Relaxed structures: Cmcm Gd3NbO7(010) on I-4 Cu2ZnSnS4(001)

1 cell of Gd3NbO7(010) on 2 of Cu2ZnSnS4(001), with [001] along [110]; the film is strained by +2.7% and +1.6% in the plane and −1.0% along its normal. The learned potential PET-MAD placed the film on the substrate, for up to three pairs of terminations. DFT then relaxed up to 6 Å on each side of the interface, with the rest of the substrate held and the rest of the film rigid, and the same atoms of each slab alone.

The interface (20 Cu, 24 Gd, 8 Nb, 56 O, 40 S, 10 Sn and 10 Zn atoms), relaxed in r2SCAN+rVV10:
168
Lattice="5.3958 5.3958 0 -5.3958 5.3958 0 0 0 64" pbc="T T F"
Sn -2.011 4.812 7.665
Cu -0.123 2.827 8.584
S 1.45 4.235 8.783
S 3.944 6.588 8.784
S -4.053 4.078 8.885
S -1.204 6.821 8.866
Zn 2.673 2.724 9.955
Zn 2.616 7.963 10.04
Cu 0.039 0.102 10.056
Cu -0.026 5.345 10.117
S 4.023 4.155 11.4
S -1.45 4.073 11.47
S 1.371 6.588 11.49
S -3.949 6.685 11.455
Sn 0.007 2.693 12.797
Cu -2.689 5.389 12.839
Cu 2.738 5.356 12.833
Sn -0.009 8.102 12.781
S -3.968 4.091 14.231
S 1.427 4.091 14.231
S -1.427 6.701 14.231
S 3.968 6.701 14.231
Zn 0 0 15.531
Cu -2.698 2.698 15.531
Cu 2.698 2.698 15.531
Zn 0 5.396 15.531
S 1.305 1.427 16.831
S -1.305 3.968 16.831
S 1.305 6.823 16.831
S -1.305 9.364 16.831
Cu 0 2.698 18.223
Sn -2.698 5.396 18.223
Sn 2.698 5.396 18.223
Cu 0 8.094 18.223
S -1.27 1.393 19.615
S 1.27 4.003 19.615
S -1.27 6.789 19.615
S 1.27 9.399 19.615
Cu 0 0 20.915
Zn -2.698 2.698 20.915
Zn 2.698 2.698 20.915
Cu 0 5.396 20.915
S -1.393 4.125 22.215
S 4.003 4.125 22.215
S -4.003 6.666 22.215
S 1.393 6.666 22.215
Sn 0 2.698 23.608
Cu -2.698 5.396 23.608
Cu 2.698 5.396 23.608
Sn 0 8.094 23.608
S -3.968 4.091 25
S 1.427 4.091 25
S -1.427 6.701 25
S 3.968 6.701 25
Zn 0 0 26.3
Cu -2.698 2.698 26.3
Cu 2.698 2.698 26.3
Zn 0 5.396 26.3
S 1.305 1.427 27.6
S -1.305 3.968 27.6
S 1.305 6.823 27.6
S -1.305 9.364 27.6
Cu 0 2.703 28.956
Sn -2.69 5.386 28.983
Sn 2.703 5.405 29.012
Cu 0.007 8.106 29.012
S -1.249 1.45 30.371
S 1.187 4.033 30.354
S -1.306 6.793 30.382
S 1.304 9.413 30.403
Zn 2.467 2.544 31.614
Cu 0.065 0.114 31.691
Cu 0.044 5.494 31.727
Zn -2.598 2.809 31.755
S 3.934 4.107 32.517
S 1.516 6.726 32.981
S -1.311 4.257 33.089
S 1.289 1.294 33.207
O -1.124 8.867 34.028
Cu -2.91 5.168 34.395
Sn -0.27 2.63 34.698
Gd 2.811 5.037 34.741
Gd 0.239 7.616 35.13
O 1.352 3.62 35.643
O -3.943 4.104 35.847
O -1.675 6.359 35.897
O 4.503 5.562 36.274
O 1.634 6.29 36.277
O -0.758 8.483 37.148
Nb 0.456 10.032 37.342
Gd 0.694 4.599 37.547
Nb -2.067 7.145 37.509
Gd 3.273 7.033 37.592
O -3.557 5.927 38.135
O 2.237 3.129 38.531
O -0.811 3.214 38.649
O -0.916 6.209 38.673
O 1.438 8.727 38.656
O 4.689 5.56 38.806
O 1.903 5.878 38.958
Gd 0.635 1.767 39.814
Gd -2.318 4.582 39.787
Gd 3.177 4.635 40.241
Gd 0.654 7.193 40.213
O -3.507 5.89 41.184
O -0.947 0.986 41.305
O -3.06 3.066 41.333
O 1.443 3.317 41.331
O -0.673 5.395 41.31
O -0.808 8.587 41.258
O 1.888 5.89 41.944
Nb 0.541 4.538 42.617
Gd -2.159 7.237 42.614
Nb 3.239 7.235 42.615
Gd 0.543 9.932 42.616
O -0.811 3.191 43.285
O 1.751 3.682 43.924
O -0.356 5.761 43.901
O 4.139 6.013 43.899
O 2.028 8.091 43.923
O -3.506 5.888 43.972
O -0.809 8.585 44.045
Gd 0.437 1.934 45.035
Gd -2.055 4.448 45.034
Gd 3.34 4.446 45.415
Gd 0.44 7.33 45.413
O -0.809 3.192 46.4
O -0.362 0.368 46.549
O 2.025 2.697 46.526
O -3.645 3.684 46.522
O 1.89 5.889 46.474
O -1.255 6.015 46.548
O -0.81 8.588 47.161
Gd 0.539 4.539 47.83
Nb -2.157 7.236 47.833
Gd 3.241 7.234 47.833
Nb 0.541 9.933 47.832
O -3.509 5.889 48.501
O 2.342 3.063 49.118
O 4.726 5.393 49.14
O -0.947 6.38 49.141
O 1.441 8.711 49.115
O -0.808 3.191 49.188
O 1.889 5.887 49.262
Gd 0.627 1.8 50.232
Gd -2.241 4.586 50.227
Gd 3.148 4.657 50.609
Gd 0.633 7.12 50.608
O -1.071 1.166 51.571
O -0.534 5.205 51.556
O -3.5 5.892 51.597
O 1.555 3.281 51.667
O 2.228 8.501 51.665
O -0.807 8.588 51.916
O 1.89 5.895 52.314
Gd -2.494 7.385 52.934
Gd 0.878 9.793 52.927
Nb 0.549 4.618 53.048
Nb 3.231 7.168 53.053
O -0.809 3.195 53.558
O 1.714 3.452 54.214
O -0.431 5.739 54.204
O 4.189 6.057 54.23
O 2.063 8.34 54.216
O -3.513 5.894 54.454
Gd 0.307 2.007 55.181
Gd -1.932 4.391 55.177
O -0.813 3.201 56.44

The strained slab of Cmcm Gd3NbO7(010) alone (24 Gd, 8 Nb and 56 O atoms), relaxed in r2SCAN+rVV10:
88
Lattice="5.3958 5.3958 0 -5.3958 5.3958 0 0 0 35.84" pbc="T T F"
O -0.614 8.4 6.585
Gd 3.557 4.232 7.767
Gd 0.48 7.314 7.989
O 2.034 5.759 8.582
O 2.122 2.833 8.839
O 4.957 5.668 8.836
O -1.026 5.967 9.018
O 1.825 8.826 9.009
O -0.761 8.553 9.507
Gd 0.892 4.379 10.093
Gd 3.416 6.897 10.095
Nb -2.111 7.147 10.062
Nb 0.647 9.906 10.059
O -3.493 5.889 10.734
O -0.777 3.174 11.184
O 2.295 3.105 11.391
O 4.694 5.495 11.39
O 1.891 5.901 11.439
O -1.12 6.587 11.612
O 1.21 8.899 11.602
Gd 0.671 1.737 12.494
Gd -2.241 4.625 12.477
Gd 3.198 4.596 12.878
Gd 0.641 7.149 12.911
O -3.479 5.875 13.862
O -0.779 8.572 13.936
O -0.918 0.972 13.983
O -3.031 3.052 14.011
O 1.471 3.302 14.009
O -0.644 5.38 13.988
O 1.916 5.875 14.622
Nb 0.569 4.524 15.294
Gd -2.13 7.222 15.292
Nb 3.268 7.22 15.293
Gd 0.572 9.917 15.294
O -0.782 3.177 15.962
O 1.78 3.667 16.602
O -0.327 5.746 16.579
O -3.477 5.874 16.65
O 4.168 5.999 16.577
O 2.056 8.077 16.601
O -0.78 8.57 16.723
Gd 0.466 1.92 17.713
Gd -2.027 4.434 17.712
Gd 3.369 4.432 18.093
Gd 0.468 7.315 18.09
O -0.781 3.177 19.078
O -0.334 0.354 19.227
O 2.054 2.682 19.204
O -3.616 3.67 19.199
O 1.919 5.875 19.152
O -1.227 6 19.226
O -0.781 8.573 19.839
Gd 0.568 4.524 20.508
Nb -2.129 7.222 20.511
Gd 3.27 7.219 20.51
Nb 0.57 9.918 20.51
O -3.48 5.875 21.179
O 2.371 3.049 21.796
O 4.754 5.379 21.818
O -0.918 6.365 21.819
O 1.47 8.697 21.793
O -0.779 3.176 21.866
O 1.917 5.873 21.94
Gd 0.655 1.785 22.91
Gd -2.212 4.572 22.904
Gd 3.176 4.643 23.287
Gd 0.661 7.105 23.286
O -1.042 1.151 24.249
O -0.505 5.191 24.234
O 1.584 3.267 24.345
O -3.472 5.877 24.275
O 2.257 8.486 24.343
O -0.778 8.573 24.594
O 1.918 5.88 24.992
Gd -2.465 7.371 25.612
Gd 0.906 9.779 25.605
Nb 0.577 4.604 25.726
Nb 3.259 7.153 25.731
O -0.78 3.18 26.236
O 1.742 3.437 26.892
O -0.402 5.725 26.881
O 4.217 6.042 26.908
O 2.091 8.325 26.894
O -3.484 5.879 27.132
Gd 0.335 1.993 27.859
Gd -1.903 4.376 27.855
O -0.785 3.187 29.118

The interface (20 Cu, 24 Gd, 8 Nb, 56 O, 40 S, 10 Sn and 10 Zn atoms), relaxed in r2SCAN+rVV10:
168
Lattice="5.3958 5.3958 0 -5.3958 5.3958 0 0 0 61.44" pbc="T T F"
Cu 2.668 2.717 6.604
Zn 0.033 10.752 6.776
S -1.291 3.991 7.164
S 1.276 6.786 7.159
S 1.306 1.464 7.559
S -1.312 9.31 7.555
Sn 2.458 5.595 8.742
Cu -0.228 2.874 8.777
Sn -2.445 5.202 8.751
Cu 0.237 7.917 8.773
S -1.304 1.371 10.148
S 1.247 4.002 10.145
S 1.303 9.428 10.144
S -1.238 6.794 10.151
Zn 2.698 2.699 11.425
Cu 5.391 5.397 11.437
Zn -2.701 2.701 11.454
Cu 0.001 5.392 11.468
S -1.393 4.125 12.744
S 4.003 4.125 12.744
S -4.003 6.666 12.744
S 1.393 6.666 12.744
Sn 0 2.698 14.137
Cu -2.698 5.396 14.137
Cu 2.698 5.396 14.137
Sn 0 8.094 14.137
S -3.968 4.091 15.529
S 1.427 4.091 15.529
S -1.427 6.701 15.529
S 3.968 6.701 15.529
Zn 0 0 16.829
Cu -2.698 2.698 16.829
Cu 2.698 2.698 16.829
Zn 0 5.396 16.829
S 1.305 1.427 18.129
S -1.305 3.968 18.129
S 1.305 6.823 18.129
S -1.305 9.364 18.129
Cu 0 2.698 19.521
Sn -2.698 5.396 19.521
Sn 2.698 5.396 19.521
Cu 0 8.094 19.521
S -1.27 1.393 20.913
S 1.27 4.003 20.913
S -1.27 6.789 20.913
S 1.27 9.399 20.913
Cu 0 0 22.213
Zn -2.698 2.698 22.213
Zn 2.698 2.698 22.213
Cu 0 5.396 22.213
S -1.393 4.125 23.513
S 4.003 4.125 23.513
S -4.003 6.666 23.513
S 1.393 6.666 23.513
Sn 0 2.698 24.906
Cu -2.698 5.396 24.906
Cu 2.698 5.396 24.906
Sn 0 8.094 24.906
S -3.968 4.091 26.298
S 1.427 4.091 26.298
S -1.427 6.701 26.298
S 3.968 6.701 26.298
Zn 0.076 5.483 27.602
Cu 2.583 7.98 27.598
Cu -2.657 8.133 27.584
Zn -0.038 10.735 27.616
S -1.46 4.092 28.675
S 1.327 1.421 28.824
S 1.361 6.729 29.039
S -1.274 9.292 28.988
Cu -0.076 2.8 29.81
Sn -2.619 5.486 30.275
Cu 0.016 7.977 30.386
Sn 2.783 5.212 30.564
S -1.417 1.828 31.363
S 0.907 3.942 31.471
S -4.202 4.204 31.675
S -1.35 6.788 31.918
O 3.65 4.501 32.358
Zn 2.439 8.119 32.784
Cu 0.05 5.43 32.952
Gd 4.931 5.758 33.52
Gd 2.481 3.235 33.611
O 2.917 7.187 34.411
O 0.853 1.908 34.59
O 1.043 4.932 34.648
O 0.855 9.669 34.752
O -1.485 7.428 34.997
O 3.678 4.691 35.261
Nb 2.295 6.048 35.828
Nb -0.403 8.684 35.928
Gd -3.354 5.887 35.958
Gd -0.062 3.409 36.053
O 0.983 7.354 36.599
O -1.697 4.69 37.078
O 3.555 6.86 37.115
O 1.403 4.79 37.211
O 0.631 10.006 37.261
O 1.07 1.983 37.367
O -1.34 8.181 37.528
Gd -3.157 3.238 38.294
Gd -0.276 6.179 38.318
Gd -0.269 0.701 38.705
Gd 2.261 3.283 38.774
O 0.99 7.404 39.696
O -1.57 2.5 39.817
O 0.543 4.58 39.844
O 3.687 4.705 39.77
O -3.96 4.831 39.843
O -1.844 6.909 39.822
O 0.991 2.008 40.456
Nb -0.36 3.353 41.127
Nb -3.058 6.053 41.128
Gd 2.336 6.05 41.128
Gd -0.358 8.751 41.126
O -1.706 4.706 41.796
O -1.26 2.132 42.41
O 0.851 4.21 42.435
O -4.268 5.196 42.436
O -2.161 7.275 42.413
O 0.989 7.403 42.483
O 3.688 4.704 42.557
Gd -2.954 3.448 43.547
Gd -0.461 5.962 43.545
Gd -0.461 0.565 43.927
Gd 2.439 3.448 43.924
O -1.708 4.706 44.912
O 0.989 2.007 44.986
O 1.128 5.198 45.033
O 0.854 9.607 45.038
O 3.241 7.278 45.061
O -1.262 7.529 45.059
O 3.689 4.706 45.673
Gd -0.362 3.352 46.344
Gd -3.056 6.053 46.342
Nb 2.338 6.051 46.344
Nb -0.36 8.751 46.345
O 0.992 7.403 47.013
O 1.438 4.83 47.627
O 0.537 9.973 47.629
O -1.709 4.705 47.7
O 3.549 6.907 47.652
O -1.57 7.894 47.652
O 0.99 2.006 47.774
Gd -3.143 3.314 48.743
Gd -0.276 6.101 48.738
Gd -0.269 0.776 49.121
Gd 2.246 3.238 49.12
O -1.446 2.68 50.083
O -1.983 6.719 50.068
O 0.984 7.406 50.109
O 0.65 4.619 50.176
O -4.072 4.795 50.179
O 3.686 4.706 50.428
O 0.989 2.013 50.825
Gd 2.001 5.912 51.439
Gd -0.023 8.899 51.446
Nb -0.352 3.286 51.565
Nb -3.066 6.133 51.559
O -1.708 4.709 52.07
O -1.31 2.175 52.742
O 0.816 4.458 52.728
O -4.231 4.966 52.726
O -2.086 7.253 52.715
O 0.995 7.408 52.965
Gd -2.824 3.521 53.693
Gd -0.585 5.905 53.689
O -1.704 4.715 54.952
